Relaxed structures: amorphous As39Sb17In13Te31

A learned potential made each cell by melting and quenching, and DFT then relaxed it at 0 K.

A cell of the glass, with its volume free (As38In13Sb17Te30), relaxed in r2SCAN+rVV10:
98
Lattice="14.44 0 0 0 14.44 0 0 0 14.44" pbc="T T T"
Te 12.313 9.934 0.024
As 0.711 12.57 0.224
As 14.098 1.78 0.569
As 3.547 3.436 0.594
As 9.166 5.997 0.564
As 9.129 0.569 0.788
Te 4.207 10.445 0.909
In 3.39 7.713 0.98
In 10.217 8.362 1.209
As 9.708 12.699 1.406
As 6.874 6.218 1.538
Sb 1.051 3.888 1.597
Te 5.342 13.999 1.625
As 3.131 1.212 1.663
As 7.013 3.689 1.65
In 7.007 11.336 1.901
As 2.34 11.949 2.017
Sb 11.191 1.857 2.146
As 9.4 4.159 2.223
Te 12.928 5.882 2.562
As 11.75 13.397 2.668
In 12.953 10.9 2.761
As 1.057 10.085 3.065
Sb 7.259 1.023 3.419
Te 2.873 6.365 3.452
Te 7.232 8.957 3.727
Te 10.632 9.454 3.825
Sb 1.861 2.342 3.918
Te 0.37 14.349 3.939
As 8.206 12.971 4.039
Sb 0.322 7.258 4.262
As 9.827 1.494 4.407
As 8.975 5.079 4.521
In 11.112 6.728 4.581
Sb 4.676 9.379 4.588
Te 5.066 4.008 4.874
As 10.589 13.634 4.894
Te 13.555 3.239 5.138
As 4.812 12.075 5.064
In 1.314 10.8 5.624
Sb 6.043 1.627 6.041
As 10.114 3.364 5.981
As 13.468 0.719 6.09
Te 13.057 11.369 6.385
Sb 6.961 12.856 6.381
Sb 0.216 5.522 6.666
Te 8.749 10.624 6.817
As 3.364 4.646 6.867
As 3.18 12.254 6.872
As 5.345 8.509 7.057
Te 12.047 6.679 7.331
Te 1.749 8.343 7.311
As 8.18 2.534 7.423
Sb 7.504 5.155 7.413
As 7.781 8.277 7.4
As 0.98 0.375 7.594
In 13.522 9.104 7.984
Sb 4.891 6.166 8.4
In 3.966 10.315 8.584
As 3.443 2.881 8.686
Te 10.265 13.805 8.915
Te 0.838 2.573 9.017
Sb 5.049 14.233 9.001
Sb 13.857 13.238 9.213
In 8.771 11.582 9.53
As 6.063 11.862 9.7
As 7.64 8.175 9.938
Te 8.536 5.672 10.031
Te 6.493 1.984 10.219
Te 11.083 2.994 10.166
As 1.705 12.289 10.305
Te 9.988 9.238 10.466
Te 1.486 5.665 10.618
Te 13.564 9.834 10.666
As 3.068 14.288 10.801
In 9.002 0.793 10.925
In 13.136 0.993 10.889
Sb 4.067 4.362 10.988
Te 4.163 8.857 11.036
In 1.456 8.578 11.604
As 5.685 11.368 12.07
Te 12.371 6.511 12.32
As 1.92 11.526 12.681
As 3.93 12.991 12.715
Te 7.491 13.329 12.72
As 3.139 2.44 12.766
As 13.803 2.834 12.806
Sb 11.313 3.842 12.866
Te 12.282 13.702 13.14
As 10.415 1.06 13.199
Sb 0.321 5.424 13.218
In 5.551 1.086 13.368
Sb 10.1 11.507 13.443
Te 7.447 3.206 13.553
Te 5.371 6.477 13.84
Te 8.022 9.522 14.184
As 1.595 0.418 14.281
Te 0.85 8.17 14.368

A cell of the glass, with its volume free (As40In13Sb17Te32), relaxed in r2SCAN+rVV10:
102
Lattice="14.6788 0 0 0 14.6788 0 0 0 14.6788" pbc="T T T"
Sb 13.137 13.028 0.026
Te 4.983 9.429 0.118
Te 5.618 14.2 0.242
Te 4.765 5.763 0.425
In 6.775 11.664 0.445
Sb 9.176 0.469 0.568
As 2.231 3.956 0.593
Te 12.86 4.442 0.64
Sb 2.26 10.137 0.881
As 3.552 1.996 1.342
As 13.962 9.143 1.418
Sb 0.341 6.756 1.999
Te 9.163 2.833 2.126
Te 8.651 10.837 2.426
Te 8.969 6.645 2.523
As 2.747 8.008 2.474
In 6.349 5.203 2.648
Te 3.054 12.2 2.636
Sb 12.509 1.37 2.669
In 9.049 13.649 2.939
As 12.075 8.795 3.035
Te 5.423 2.484 3.119
In 11.591 5.183 3.087
As 12.414 12.359 3.18
Te 0.456 2.156 3.291
As 14.596 11.319 3.746
As 10.865 2.839 4.151
As 13.302 6.976 4.171
Te 6.334 13.67 4.185
As 3.932 10.607 4.535
As 2.06 8.992 4.578
Te 2.164 5.001 4.742
As 12.433 14.255 4.708
Te 5.951 7.101 4.771
As 12.519 10.488 4.823
Sb 7.321 11.166 5.094
As 10.021 14.283 5.304
In 0.597 0.817 5.704
As 0.658 12.745 5.685
Sb 4.39 3.569 5.793
As 9.476 5.758 5.879
As 9.806 11.932 5.987
Sb 3.43 7.164 6.079
As 9.486 8.205 6.302
Te 7.567 2.616 6.593
Sb 13.43 4.468 6.571
In 14.303 8.585 6.604
Sb 3.126 12.143 6.596
Te 3.358 1.166 6.845
In 6.184 0.067 7.026
As 13.614 12.807 7.444
In 7.122 5.628 7.52
Sb 10.236 2.26 7.624
As 10.959 4.901 7.686
Te 13.793 1.964 7.834
As 7.471 8.343 7.846
Te 6.429 12 8.068
Te 2.425 9.924 8.154
As 9.042 12.528 8.244
Te 4.372 4.992 8.416
Te 0.169 6.127 8.402
Sb 10.886 8.315 8.591
As 13.429 10.646 8.659
As 0.772 13.511 9.025
As 9.771 10.611 9.614
As 8.365 5.258 9.92
As 0.813 11.161 9.936
As 11.9 13.888 9.894
As 8.645 7.759 9.979
Te 6.799 0.868 10.059
Te 2.723 1.637 10.366
Sb 9.435 2.69 10.408
As 2.627 7.54 10.411
Te 5.223 8.027 10.381
As 11.925 11.467 10.478
In 5.151 3.221 10.596
Sb 0.479 4.413 10.79
As 14.089 14.496 10.929
Te 12.027 3.569 11.11
Te 3.666 12.481 11.227
As 14.072 8.551 11.435
As 2.725 5.524 11.834
Te 10.208 14.562 11.783
Sb 6.699 5.291 11.97
In 5.196 10.204 12.075
In 6.081 13.865 12.174
As 1.679 8.87 12.323
As 13.896 6.241 12.426
Te 7.715 11.491 12.369
As 14.5 12.564 12.391
As 2.685 1.215 12.905
Te 10.585 7.239 13.009
In 10.733 4.361 13.496
Sb 2.136 13.294 13.492
Te 8.072 3.357 13.566
As 1.391 6.714 13.595
In 12.719 9.076 13.738
Te 0.517 2.4 13.793
Sb 11.792 0.814 13.986
As 4.327 3.315 14.087
Te 11.043 11.32 14.113
Te 8.424 7.766 14.621

A cell of the glass, with its volume free (As38In13Sb17Te30), relaxed in r2SCAN+rVV10:
98
Lattice="14.3361 0 0 0 14.3361 0 0 0 14.3361" pbc="T T T"
As 11.861 2.849 0.134
Te 9.66 0.055 0.208
Sb 2.72 3.211 0.236
Te 7.703 3.173 0.156
As 13.246 4.92 0.238
As 3.554 11.544 0.172
As 7.093 7.314 0.371
Te 5.805 1.174 0.797
In 12.387 7.96 0.841
Te 0.515 0.355 0.887
In 10.811 11.9 0.917
Te 1.78 7.503 1.252
As 5.897 5.503 1.667
As 7.236 10.924 1.743
Te 0.247 9.809 1.921
As 3.906 8.901 1.97
As 3.944 13.205 1.97
Te 10.01 5.239 2.076
As 1.423 4.073 2.403
As 7.532 8.559 2.451
As 0.261 1.93 3.093
As 1.766 12.685 3.161
Sb 10.608 7.81 3.264
In 5.243 2.114 3.394
Sb 5.301 7.319 3.581
Sb 5.38 11.593 3.588
Sb 9.076 0.597 3.739
Te 11.29 11.314 3.711
Sb 11.98 4.224 3.887
Te 3.583 4.332 3.882
As 12.986 6.722 4.08
As 1.805 0.48 4.466
Te 7.754 2.988 4.536
In 0.586 8.911 4.594
As 7.303 13.255 4.865
As 8.892 6.435 4.956
Te 2.528 11.109 5.117
In 8.809 11.073 5.228
As 4.156 0.501 5.293
As 6.591 9.4 5.471
Te 2.429 7.089 5.725
Te 0.226 3.72 5.809
Te 10.825 0.799 5.958
As 10.566 5.1 6.183
As 0.482 14.009 6.409
As 12.621 6.455 6.5
In 12.331 12.402 6.508
As 13.6 9.901 6.74
As 7.88 7.737 6.792
As 11.481 8.61 6.843
As 3.996 2.356 6.909
In 6.689 2.156 7.104
Te 6.282 5.732 7.098
As 6.858 13.78 7.217
As 9.965 11.297 7.574
As 2.535 13.296 7.639
Sb 13.684 1.765 7.706
Te 5.55 10.429 7.66
Sb 2.135 4.753 7.94
In 3.297 8.575 8.014
Sb 9.319 13.797 8.253
As 0.688 9.496 8.712
As 3.35 0.934 8.861
In 9.863 5.194 8.947
In 8.316 9.56 9.021
Te 8.499 2.718 9.193
As 1.006 12.001 9.205
Te 0.357 6.576 9.324
Te 10.91 7.944 9.332
Te 13.011 13.292 9.372
Te 4.253 6.211 9.595
Sb 1.32 2.434 9.699
Te 12.164 3.924 10.352
Te 5.117 12.611 10.711
Sb 6.704 0.71 10.842
Te 8.92 12.162 10.962
As 8 5.922 11.097
Te 3.253 9.519 11.107
Te 4.647 2.538 11.309
Te 7.178 8.381 11.324
Sb 2.103 6.878 11.552
As 1.441 11.392 11.571
Sb 11.609 10.386 11.745
In 11.169 14.305 11.767
In 12.142 5.98 12.325
Sb 10.09 3.11 12.419
Te 13.63 8.388 12.442
Sb 3.083 13.341 12.501
In 6.045 4.626 12.574
Sb 13.782 1.741 12.944
As 0.734 4.108 12.987
As 9.549 5.708 13.031
Sb 7.406 13.307 13.137
Te 12.991 12.281 13.385
Te 9.874 9.602 13.88
As 5.874 10.73 13.991
As 4.981 8.429 14.146
As 4.085 5.561 14.315

A cell of the glass, with its volume free (As40In13Sb17Te32), relaxed in r2SCAN+rVV10:
102
Lattice="14.6447 0 0 0 14.6447 0 0 0 14.6447" pbc="T T T"
Sb 13.223 1.103 0.071
As 10.597 13.336 0.377
As 13.926 8.586 0.541
Sb 3.054 1.582 0.626
Sb 13.208 5.097 0.824
Sb 3.184 8.633 0.854
In 5.021 12.659 0.903
As 12.651 12.073 1.008
Te 8.903 2.124 1.149
As 10.63 8.993 1.063
Te 6.762 10.416 1.172
As 6.929 5.137 1.412
As 0.963 9.926 1.63
As 11.046 0.726 1.741
Te 0.277 2.681 1.689
As 2.197 6.31 1.788
In 8.671 12.319 1.919
Te 2.454 13.668 1.948
In 4.44 4.998 2.457
As 12.457 8.341 2.565
Te 11.659 4.409 2.889
Te 6.69 14.071 3.072
Te 4.202 2.277 3.169
Sb 7.049 7.314 3.234
Sb 12.769 10.849 3.477
Te 3.527 9.332 3.983
Te 13.434 14.33 4.019
Te 9.707 7.024 4.187
Te 10.051 11.221 4.195
Sb 7.101 2.877 4.299
Sb 1.95 11.543 4.604
As 1.275 3.394 4.85
Sb 10.703 14.085 4.899
Te 5.858 5.441 5.097
In 6.254 9.481 5.245
In 6.28 12.31 5.287
As 1.977 1.065 5.492
Te 9.855 2.76 5.47
Te 12.714 6.604 5.892
As 13.72 2.999 6.007
As 14.307 0.565 6.342
As 9.217 8.571 6.351
Te 0.408 9.876 6.526
Te 3.653 12.681 6.535
Sb 5.959 1.411 6.597
As 11.725 8.861 6.749
As 2.424 4.182 6.963
In 10.759 4.93 7.011
Te 4.173 8.042 7.007
Te 7.968 14.034 6.955
Te 11.278 12.933 7.445
As 2.848 1.819 7.712
Te 8.535 6.56 7.942
As 0.135 4.083 7.992
In 13.666 11.659 8.305
In 9.589 1.657 8.407
Sb 2.572 10.133 8.418
Te 6.964 3.254 8.519
As 6.631 10.753 8.704
In 12.478 0.939 8.771
As 0.626 1.865 9.025
As 11.741 8.46 9.162
Te 1.297 13.144 9.201
As 8.844 9.782 9.296
As 13.929 7.27 9.377
Sb 5.21 7.102 9.515
Te 11.571 4.074 9.602
Te 5.141 14.22 9.714
Te 2.614 6.106 10.099
As 0.515 9.273 10.077
As 7.291 12.639 10.112
As 5.036 9.696 10.241
As 12.399 10.535 10.395
As 10.134 11.709 10.37
In 10.069 6.358 10.507
Sb 6.453 1.899 11.013
Sb 3.703 3.702 11.107
Te 8.977 0.585 11.451
Sb 0.983 2.82 11.479
As 8.433 8.784 11.544
Te 12.235 14.311 11.474
As 13.783 6.647 11.846
Te 7.835 4.753 11.916
Sb 0.083 13.172 11.856
In 3.778 14.023 12.2
As 11.594 7.723 12.262
As 6.21 9.586 12.361
As 0.508 8.654 12.502
As 7.075 11.883 12.504
As 9.387 10.853 12.59
As 1.493 0.584 12.828
As 2.665 7.639 13.017
Te 12.354 3.29 13.14
Te 3.481 11.39 13.125
In 9.532 2.78 13.187
As 4.04 4.224 13.727
Sb 6.023 6.104 13.794
Te 5.632 0.452 14.066
As 1.955 5.511 14.065
As 12.267 10.138 14.159
Te 10.636 6.618 14.461
In 0.982 12.034 14.604

A cell of the glass, with its volume free (As38In13Sb17Te30), relaxed in r2SCAN+rVV10:
98
Lattice="14.406 0 0 0 14.406 0 0 0 14.406" pbc="T T T"
Te 5.41 0.525 0.067
In 12.854 4.046 0.122
As 7.141 6.401 0.272
As 0.042 9.37 0.5
As 6.114 9.982 0.726
Sb 9.417 12.521 0.726
As 3.872 11.09 1.024
As 14.109 12.999 0.963
Sb 5.568 4.38 1.369
Te 12.353 1.668 1.461
Te 3.299 6.161 1.625
Te 10.357 9.947 1.574
Te 13.112 6.338 1.815
As 10.498 6.613 2.214
As 9.684 4.277 2.289
Sb 1.342 2.394 2.41
As 0.338 10.982 2.363
Sb 1.582 13.932 2.691
As 7.755 12.999 2.77
As 6.635 10.783 3.037
As 7.531 7.439 3.219
As 4.446 11.95 3.289
As 12.263 13.259 3.343
Te 4.081 2.388 3.431
In 4.868 7.715 3.396
Sb 7.393 4.76 3.672
As 12.788 10.835 3.881
As 9.395 1.229 3.985
Sb 11.347 3.059 4.036
In 1.082 6.779 4.017
Te 3.081 9.85 4.122
Sb 9.247 11.839 4.693
As 14.17 14.103 4.689
In 10.751 7.062 4.876
As 6.117 0.123 5.24
As 10.777 13.973 5.254
Te 0.488 4.013 5.415
In 3.346 3.969 5.657
Te 8.254 8.194 5.697
Te 3.91 6.694 5.841
Te 13.21 8.099 5.776
Sb 0.057 11.646 5.822
Sb 7.911 2.012 6.066
Te 3.744 0.054 6.443
Te 10.637 4.747 6.504
Te 5.5 10.587 6.534
Sb 7.357 12.637 6.721
In 13.515 5.698 7.233
Te 12.063 11.637 7.325
Sb 7.066 5.7 7.47
Te 13.101 1.697 7.776
As 1.492 1.4 8.005
Te 4.977 3.414 8.024
Te 9.361 0.419 8.277
Te 1.697 7.081 8.345
In 3.985 12.252 8.383
Te 8.835 10.311 8.603
Te 5.625 7.679 8.882
In 13.219 13.518 8.991
As 10.58 8.255 9.113
Sb 10.879 2.623 9.334
As 1.477 13.676 9.299
In 3.769 5.575 9.499
Te 14.032 9.653 9.586
As 8.566 5.142 9.763
As 1.965 2.968 9.878
Te 12.677 5.566 9.921
Te 6.185 13.351 9.987
In 7.204 1.81 10.212
Te 3.347 10.25 10.475
As 7.384 9.431 10.716
As 11.677 9.807 10.699
In 9.273 12.719 10.67
As 8.934 7.408 10.76
Sb 0.398 7.247 10.853
As 3.458 1.371 11.131
As 14.391 2.207 11.196
As 6.758 4.53 11.343
Te 12.128 13.251 11.568
As 1.361 0.096 11.652
Sb 11.4 1.536 12.023
In 4.851 12.02 12.033
Te 3.426 5.745 12.322
Sb 5.981 7.038 12.328
As 8.951 10.448 12.406
As 12.227 8.36 12.617
Te 8.733 0.715 12.674
Te 10.652 4.897 12.819
As 0.684 3.719 13.022
As 3.862 2.428 13.428
Sb 9.747 7.748 13.444
In 3.34 8.732 13.387
Te 0.88 11.463 13.394
Sb 8.063 4.047 13.734
As 7.253 11.607 13.72
As 3.535 13.096 14.031
As 12.32 10.321 14.142
As 1.623 1.773 14.239
